Relaxed structures from a DFT study of the aqueous cleavage of the Ge-Si bond of Ge(SiH3)(OH)2-SiH3 (a cluster model of SiGe) by F⁻; no further explicit waters

They can include metastable forms and fragments. Learned potentials proposed many of the starting structures.

The reactants' complex (1 F, 1 Ge, 8 H, 2 O and 2 Si atoms, charge -1, singlet), relaxed in B3LYP-D4 in a continuum of water:
14
pbc="F F F"
O -1.37 -1.518 -0.519
Ge -0.347 -0.056 -0.062
O -0.869 1.308 -1.108
Si -0.876 0.592 2.192
Si 1.866 -0.795 -0.638
F 0.264 1.258 -3.287
H -2.3 -1.406 -0.266
H -0.394 1.285 -2.035
H -0.588 -0.531 3.12
H -0.053 1.767 2.576
H -2.315 0.948 2.281
H 1.84 -1.497 -1.946
H 2.363 -1.729 0.405
H 2.778 0.374 -0.714

The products' complex (1 F, 1 Ge, 8 H, 2 O and 2 Si atoms, charge -1, singlet), relaxed in B3LYP-D4 in a continuum of water:
14
pbc="F F F"
O -0.194 -2.16 -1.066
Ge -0.345 -0.42 -1.601
O -1.94 0.103 -1.294
Si 1.589 0.881 -1.024
Si -1.123 0.259 2.462
F -0.145 -0.628 -3.416
H 0.703 -2.509 -1.189
H -0.965 1.561 1.771
H 1.671 1.031 0.449
H 1.466 2.216 -1.66
H 2.804 0.193 -1.528
H -2.54 -0.174 2.4
H -0.72 0.406 3.884
H -0.261 -0.757 1.812

An intermediate (1 F, 1 Ge, 8 H, 2 O and 2 Si atoms, charge -1, singlet), relaxed in B3LYP-D4 in a continuum of water:
14
pbc="F F F"
O -2.025 -0.897 -0.055
Ge -0.408 -0.006 -0.084
O -1.251 1.665 -0.486
Si 0.516 0.416 2.085
Si 0.843 -0.177 -2.113
F 0.39 -1.932 0.253
H -1.815 -1.826 0.135
H -1.811 1.968 0.245
H -0.037 -0.552 3.07
H 1.995 0.251 2.051
H 0.227 1.79 2.583
H 0.381 -1.364 -2.882
H 0.706 1.018 -2.992
H 2.288 -0.354 -1.809

An intermediate (1 F, 1 Ge, 8 H, 2 O and 2 Si atoms, charge -1, singlet), relaxed in B3LYP-D4 in a continuum of water:
14
pbc="F F F"
O 1.312 1.412 -0.59
Ge 1.171 -0.295 -1.053
O 1.74 -0.239 -2.752
Si -0.823 -1.507 -0.525
Si -0.825 1.603 1.908
F 2.541 -1.11 -0.207
H 0.674 1.573 0.187
H 1.683 -1.103 -3.192
H -0.769 -2.791 -1.264
H -1.973 -0.688 -0.964
H -0.828 -1.733 0.936
H -1.17 2.94 2.561
H -0.478 0.85 3.19
H -2.254 1.086 1.766
